Relaxed surfaces of GeSi (P-3m1)

Miller indices refer to the conventional cell with roughly a = 3.9 Å, c = 6.4 Å. A slab's termination, or an adsorbate's site, needn't be the most stable one. Unless it was free, the lattice is the bulk crystal's, which may come from another functional.

A (0001) slab (8 Ge and 8 Si atoms), relaxed in r2SCAN:
16
Lattice="3.9083 0 0 0 6.7695 0 0 0 25.9512" pbc="T T F"
Ge 1.941 6.104 6.776
Ge 3.896 0.708 7.45
Si 1.941 5.744 9.272
Si 3.896 2.183 9.408
Si 3.896 4.512 9.955
Si 1.941 1.152 10.293
Ge 3.896 4.457 12.413
Ge 1.941 1.142 12.672
Ge 1.941 5.588 13.308
Ge 3.896 2.273 13.567
Si 1.941 5.579 15.687
Si 3.896 2.218 16.025
Si 3.896 4.547 16.572
Si 1.941 0.986 16.708
Ge 3.896 6.022 18.53
Ge 1.941 0.626 19.204

A (10-10) slab (10 Ge and 10 Si atoms), relaxed in r2SCAN:
20
Lattice="3.9083 0 0 0 6.4631 0 0 0 28.5672" pbc="T T F"
Si 1.954 2.945 6.89
Ge 1.954 0.717 7.378
Ge 0 5.958 8.009
Si 0 3.554 8.072
Ge 0 0.447 10.318
Si 0 2.858 10.342
Si 1.954 3.597 11.47
Ge 1.954 6.012 11.454
Ge 1.954 0.445 13.716
Si 1.954 2.856 13.722
Si 0 3.607 14.845
Ge 0 6.019 14.851
Ge 0 0.451 17.113
Si 0 2.866 17.098
Si 1.954 3.605 18.225
Ge 1.954 6.016 18.249
Si 1.954 2.909 20.495
Ge 1.954 0.505 20.558
Ge 0 5.746 21.19
Si 0 3.518 21.677

A (01-11) slab (20 Ge and 20 Si atoms), relaxed in r2SCAN:
40
Lattice="7.5529 0 0 2.0224 7.5505 0 0 0 27.4868" pbc="T T F"
Ge 8.026 5.384 6.725
Si 3.618 1.053 7.158
Ge 7.443 3.099 7.504
Si 4.519 4.891 8
Si 5.142 2.658 8.079
Si 6.234 6.456 8.052
Ge 1.595 1.628 8.411
Ge 2.298 5.462 8.468
Ge 2.622 7.455 9.838
Ge 1.655 3.616 9.94
Si 6.482 6.34 10.422
Si 5.46 2.604 10.46
Si 6.116 0.399 11.038
Si 7.136 4.156 11.078
Ge 4.385 6.912 11.472
Ge 3.393 3.109 11.561
Ge 2.632 1.285 12.939
Ge 3.65 5.096 12.925
Si 6.477 0.288 13.388
Si 7.496 4.048 13.415
Si 1.583 5.642 14.038
Si 0.579 1.853 14.064
Ge 4.424 0.856 14.513
Ge 5.429 4.595 14.527
Ge 5.686 6.582 15.891
Ge 4.694 2.779 15.981
Si 0.941 1.741 16.415
Si 1.943 5.535 16.374
Si 2.597 3.351 17.03
Si 3.619 7.086 16.992
Ge 7.424 6.075 17.513
Ge 6.457 2.236 17.614
Ge 5.461 0.513 19.041
Ge 6.781 4.229 18.984
Si 2.845 3.235 19.4
Si 3.937 7.033 19.373
Si 4.559 4.8 19.452
Ge 9.189 6.592 19.948
Si 3.438 1.087 20.295
Ge 8.606 4.306 20.728

A (01-12) slab (14 Ge and 14 Si atoms), relaxed in r2SCAN:
28
Lattice="3.9083 0 0 0 9.3593 0 0 0 29.3359" pbc="T T F"
Ge 1.954 0.12 6.698
Si 1.954 7.078 7.768
Ge 0 1.046 8.142
Si 0 5.779 8.051
Ge 0 3.497 9.039
Si 1.954 7.765 10.058
Si 0 9.117 10.198
Ge 1.954 3.735 10.545
Ge 1.954 5.947 11.615
Si 0 0.829 12.269
Si 1.954 2.163 12.412
Ge 0 6.192 13.051
Ge 0 8.465 13.955
Si 1.954 3.235 14.525
Si 0 4.542 14.811
Ge 1.954 8.672 15.381
Ge 1.954 1.586 16.284
Si 0 5.615 16.924
Si 1.954 6.949 17.067
Ge 0 1.83 17.721
Ge 0 4.042 18.791
Si 1.954 8.02 19.138
Si 0 0.012 19.278
Ge 1.954 4.28 20.297
Ge 1.954 6.731 21.194
Si 1.954 1.999 21.285
Si 0 0.7 21.567
Ge 0 7.657 22.638

A (11-21) slab (14 Ge and 14 Si atoms), relaxed in r2SCAN:
28
Lattice="6.7695 0 0 3.3847 6.7521 0 0 0 26.7405" pbc="T T F"
Ge 3.111 0.126 7.073
Si 2.623 2.207 8.109
Si 4.383 3.589 8.358
Ge 4.455 5.929 8.428
Ge 8.756 6.719 8.57
Si 5.701 2.146 9.576
Si 7.914 2.894 9.78
Ge 7.911 5.246 10.356
Ge 5.592 6.039 10.648
Si 2.285 1.586 11.401
Si 4.524 2.327 11.64
Ge 4.505 4.638 12.303
Ge 9.009 5.484 12.544
Si 5.644 1.035 13.27
Si 1.125 1.758 13.47
Ge 7.914 4.061 14.196
Ge 5.649 4.907 14.437
Si 2.246 0.466 15.101
Si 4.484 1.207 15.34
Ge 4.563 3.506 16.092
Ge 2.243 4.299 16.384
Si 9.009 6.651 16.961
Si 1.069 0.647 17.165
Ge 8.168 2.826 18.17
Ge 5.699 3.616 18.312
Si 5.771 5.956 18.382
Si 4.146 0.586 18.632
Ge 3.659 2.667 19.668

A (11-20) slab (14 Ge and 14 Si atoms), relaxed in r2SCAN:
28
Lattice="6.4631 0 0 0 6.7695 0 0 0 25.625" pbc="T T F"
Ge 0.448 1.293 6.608
Si 3.621 5.593 6.916
Ge 5.874 6.004 7.339
Si 2.59 0.808 7.442
Ge 6.037 2.193 8.774
Si 3.639 2.283 8.906
Ge 0.466 4.468 8.859
Si 2.866 4.526 8.896
Ge 0.439 1.127 10.799
Si 2.853 1.115 10.846
Ge 6.026 5.625 10.839
Si 3.612 5.63 10.858
Si 3.604 2.247 12.794
Ge 6.017 2.243 12.774
Ge 0.436 4.505 12.82
Si 2.849 4.5 12.8
Si 2.84 1.118 14.736
Si 3.6 5.632 14.748
Ge 0.427 1.122 14.754
Ge 6.014 5.621 14.795
Si 3.587 2.221 16.698
Ge 5.987 2.28 16.734
Si 2.814 4.465 16.687
Ge 0.416 4.554 16.82
Si 3.863 5.939 18.152
Ge 0.579 0.744 18.255
Si 2.831 1.154 18.678
Ge 6.005 5.455 18.986

A (01-13) slab (14 Ge and 14 Si atoms), relaxed in r2SCAN with the first 12 atoms held:
28
Lattice="3.9083 0 0 -1.9542 12.0366 0 0 0 26.4027" pbc="T T F"
Si 1.954 8.194 10.62
Si 0 9.553 10.585
Ge 0 4.042 10.839
Ge 1.954 4.524 12.183
Si 0 0.372 12.402
Si 0 11.049 12.437
Ge 1.954 6.897 12.656
Ge 0 7.379 14
Si 1.954 3.228 14.22
Si 0 1.868 14.254
Ge 0 9.753 14.474
Ge 1.954 10.235 15.818
Si 1.954 2.589 7.18
Ge 1.957 9.209 7.152
Si 0 3.684 7.748
Ge 0.003 10.44 8.379
Si 1.955 7.059 8.612
Si 0 5.72 8.801
Ge 1.956 0.854 8.865
Ge 0.001 1.538 10.257
Si -0.001 6.016 15.947
Si 1.953 4.668 16.054
Ge -0.001 0.753 16.446
Ge 1.952 1.922 17.406
Si 1.956 8.394 17.464
Si 0.003 7.209 17.996
Ge 1.953 4.122 18.472
Ge -0.001 5.211 19.583

A (01-13) slab (14 Ge and 14 Si atoms), relaxed in r2SCAN with the first 12 atoms held:
28
Lattice="3.9083 0 0 -1.9542 12.0366 0 0 0 26.4027" pbc="T T F"
Si 1.954 8.194 10.62
Si 0 9.553 10.585
Ge 0 4.042 10.839
Ge 1.954 4.524 12.183
Si 0 0.372 12.402
Si 0 11.049 12.437
Ge 1.954 6.897 12.656
Ge 0 7.379 14
Si 1.954 3.228 14.22
Si 0 1.868 14.254
Ge 0 9.753 14.474
Ge 1.954 10.235 15.818
Ge 1.954 9.157 7.077
Si 1.949 2.584 7.165
Si -0.005 3.68 7.736
Ge -0.002 10.437 8.38
Si 1.954 7.056 8.609
Si 0 5.711 8.803
Ge 1.951 0.854 8.858
Ge -0.002 1.54 10.258
Si -0.001 6.024 15.953
Si 1.954 4.67 16.055
Ge 0 0.752 16.447
Ge 1.954 1.924 17.41
Si 1.954 8.394 17.467
Si 0 7.211 18.003
Ge 1.955 4.123 18.474
Ge 0 5.213 19.592
